Relaxed structures: MgLaIrGe2

The Mg and Ir atoms of MgLaIrGe2 were arranged in different patterns on the sites that they share. All patterns used one cell of 15 atoms with 6 of these sites, and the atoms and the lattice relaxed.

MgLaIrGe2 (F222), I-4m2 order, relaxed in r2SCAN:
{"group": "F222", "cell": {"a": 5.942, "b": 5.947, "c": 11.134}, "sites": [["Ge", "8g", 0, 0, 0.3842], ["Ir", "4c", 0.25, 0.25, 0.25], ["La", "4a", 0, 0, 0], ["Mg", "4d", 0.25, 0.25, 0.75]]}

MgLaIrGe2 (F222), I-4m2 order, relaxed in PBEsol:
{"group": "F222", "cell": {"a": 5.886, "b": 5.89, "c": 11.087}, "sites": [["Ge", "8g", 0, 0, 0.3856], ["Ir", "4c", 0.25, 0.25, 0.25], ["La", "4a", 0, 0, 0], ["Mg", "4d", 0.25, 0.25, 0.75]]}

MgLaIrGe2 (F222), F222 order, relaxed in PBEsol:
{"group": "F222", "cell": {"a": 5.931, "b": 10.988, "c": 17.913}, "sites": [["Ge", "8f", 0, 0.1145, 0.5], ["Ge", "16k", 0.0171, 0.1171, 0.8343], ["Ir", "4d", 0.25, 0.25, 0.75], ["Ir", "8h", 0.25, 0.25, 0.5844], ["La", "4a", 0, 0, 0], ["La", "8g", 0, 0, 0.3343], ["Mg", "4c", 0.25, 0.25, 0.25], ["Mg", "8h", 0.25, 0.25, 0.079]]}

MgLaIrGe2 (C2), relaxed in PBEsol:
{"group": "C2", "cell": {"a": 5.949, "b": 17.965, "c": 6.208, "beta": 117.91}, "sites": [["Ge", "4c", 0.1077, 0.5075, 0.2301], ["Ge", "4c", 0.1078, 0.1629, 0.247], ["Ge", "4c", 0.1141, 0.8301, 0.2247], ["Ir", "2b", 0, 0.0796, 0.5], ["Ir", "2b", 0, 0.2517, 0.5], ["Ir", "2b", 0, 0.5859, 0.5], ["La", "2a", 0, 0.0021, 0], ["La", "2a", 0, 0.3313, 0], ["La", "2a", 0, 0.6669, 0], ["Mg", "2b", 0, 0.4138, 0.5], ["Mg", "2b", 0, 0.746, 0.5], ["Mg", "2b", 0, 0.9216, 0.5]]}
